Relaxed surfaces of BaTa2Se4 (Pbcm)

Miller indices refer to the conventional cell with roughly a = 6.0 Å, b = 16.8 Å, c = 7.0 Å. A slab's termination, or an adsorbate's site, needn't be the most stable one. Unless it was free, the lattice is the bulk crystal's, which may come from another functional.

A (010) slab (4 Ba, 16 Se and 8 Ta atoms), relaxed in r2SCAN:
28
Lattice="6.1203 0 0 0 7.046 0 0 0 32.1466" pbc="T T F"
Ba 5.114 5.285 8.215
Se 3.03 1.762 10.346
Se 2.982 5.285 10.349
Se 6.116 0.06 10.383
Se 6.116 3.463 10.383
Ta 2.035 0.012 12.007
Ta 5.01 1.762 12.023
Ta 2.035 3.511 12.007
Ta 5.078 5.285 11.969
Se 6.085 3.524 13.636
Se 3.107 5.285 13.625
Se 6.085 7.045 13.636
Se 2.97 1.762 13.676
Ba 1.182 5.285 16.032
Ba 4.939 1.762 16.114
Se 0.035 0.001 18.511
Se 3.013 1.762 18.522
Se 0.035 3.522 18.511
Se 3.151 5.285 18.471
Ta 4.085 3.535 20.139
Ta 1.11 5.285 20.123
Ta 4.085 7.034 20.139
Ta 1.042 1.762 20.177
Se 3.138 1.762 21.798
Se 0.004 3.583 21.764
Se 3.091 5.285 21.801
Se 0.004 6.986 21.764
Ba 1.007 1.762 23.932

A (010) slab (4 Ba, 16 Se and 8 Ta atoms), relaxed in r2SCAN with the first 10 atoms held:
28
Lattice="6.1203 0 0 0 7.046 0 0 0 29.7053" pbc="T T F"
Ba 4.933 5.285 13.61
Ba 1.188 1.762 13.654
Se 6.089 0.012 16.069
Se 3.092 1.762 16.085
Se 6.089 3.511 16.069
Se 2.98 5.285 16.052
Ta 2.021 0 17.708
Ta 5.06 1.762 17.737
Ta 2.021 3.523 17.708
Ta 5.06 5.285 17.679
Se 3.032 5.285 7.944
Se 6.105 0.014 7.976
Se 3.074 1.762 7.969
Se 6.105 3.509 7.976
Ta 1.054 1.762 9.585
Ta 4.05 3.557 9.58
Ta 1.005 5.285 9.565
Ta 4.05 7.012 9.58
Se 6.113 0.008 11.226
Se 3.119 1.762 11.23
Se 6.113 3.515 11.226
Se 2.971 5.285 11.24
Se 3.099 5.285 19.322
Se 2.978 1.762 19.355
Se 6.089 3.538 19.367
Se 6.089 7.031 19.367
Ba 1.299 5.285 21.72
Ba 4.82 1.762 21.766

A (100) slab (8 Ba, 32 Se and 16 Ta atoms), relaxed in r2SCAN:
56
Lattice="7.046 0 0 0 16.3035 0 0 0 30.1197" pbc="T T F"
Se 1.77 6.377 7.643
Se 5.293 2.966 8.842
Ta 0.356 4.635 8.849
Ta 3.184 4.635 8.849
Se 1.77 2.544 8.934
Se 5.293 6.249 9.388
Ba 1.77 8.115 10.377
Ba 5.293 0.079 10.525
Ta 1.77 4.066 11.202
Ta 5.293 4.232 11.215
Se 0.016 10.648 11.743
Se 3.525 10.648 11.743
Se 0.016 13.931 11.769
Se 3.524 13.931 11.769
Se 3.605 2.427 12.12
Se 6.981 2.427 12.12
Se 0.086 5.774 12.247
Se 3.454 5.774 12.247
Ta 5.293 12.265 12.849
Ta 1.77 12.282 12.875
Ba 5.293 8.227 13.012
Ba 1.77 0.024 13.103
Ta 0.004 4.054 14.22
Ta 3.536 4.054 14.22
Se 1.77 10.578 14.827
Se 5.293 13.92 14.834
Se 5.293 10.646 14.881
Se 1.77 13.889 14.938
Se 5.293 2.415 15.136
Se 1.77 2.384 15.239
Se 1.77 5.658 15.192
Se 5.293 5.726 15.247
Ta 0.013 12.25 15.854
Ta 3.527 12.25 15.854
Ba 5.293 16.28 16.97
Ba 1.77 8.077 17.062
Ta 1.77 4.04 17.224
Ta 5.293 4.022 17.198
Se 3.609 10.53 17.826
Se 6.977 10.53 17.826
Se 0.082 13.877 17.953
Se 3.458 13.877 17.953
Se 0.001 2.373 18.305
Se 3.539 2.373 18.305
Se 0.002 5.656 18.33
Se 3.539 5.656 18.33
Ta 1.77 12.072 18.859
Ta 5.293 12.238 18.871
Ba 1.77 16.225 19.549
Ba 5.293 8.189 19.697
Se 1.77 10.056 20.685
Se 5.293 13.76 21.14
Ta 3.879 11.669 21.225
Ta 6.707 11.669 21.225
Se 1.77 13.339 21.232
Se 5.293 9.927 22.43

A (110) slab (8 Ba, 32 Se and 16 Ta atoms), relaxed in r2SCAN with the first 24 atoms held:
56
Lattice="7.046 0 0 0 17.4144 0 0 0 26.3413" pbc="T T F"
Se 0.012 4.444 11.133
Se 3.511 4.444 11.133
Se 1.762 13.166 11.138
Se 5.285 13.095 11.231
Ba 1.762 1.754 11.425
Ba 1.762 10.22 12.066
Se 3.535 7.512 12.285
Se 7.034 7.512 12.285
Se 5.285 16.205 12.279
Se 1.762 16.196 12.395
Ta 0 14.309 12.711
Ta 3.523 14.309 12.711
Ta 0 5.257 13.63
Ta 3.523 5.257 13.63
Se 5.285 3.369 13.946
Se 1.762 3.361 14.063
Se 0.012 12.053 14.056
Se 3.511 12.053 14.056
Ba 5.285 9.345 14.275
Ba 5.285 0.397 14.916
Se 1.762 6.47 15.11
Se 5.285 6.4 15.204
Se 3.535 15.122 15.208
Se 7.034 15.122 15.208
Se 1.762 5.598 8.111
Se 5.285 5.99 8.15
Se 1.762 9.708 8.308
Ba 5.285 11.79 8.333
Se 0.021 14.334 8.32
Se 3.502 14.334 8.32
Ta 0.358 7.597 8.724
Ta 3.165 7.597 8.724
Ba 5.285 2.653 8.966
Se 3.54 17.378 9.473
Se 7.029 17.378 9.473
Se 5.285 8.896 9.748
Ta 1.762 15.447 9.907
Ta 5.285 15.38 9.874
Ta 1.762 6.318 10.761
Ta 5.285 6.368 10.787
Ta 1.762 13.198 15.554
Ta 5.285 13.248 15.581
Ta 5.285 4.118 16.434
Ta 1.762 4.185 16.467
Se 1.762 10.67 16.593
Se 0.017 2.187 16.869
Se 3.506 2.187 16.869
Ba 1.762 16.912 17.375
Ta 3.881 11.968 17.617
Ta 6.688 11.968 17.617
Se 3.544 5.231 18.022
Se 7.025 5.231 18.022
Ba 1.762 7.776 18.008
Se 5.285 9.858 18.034
Se 1.762 13.575 18.191
Se 5.285 13.968 18.231
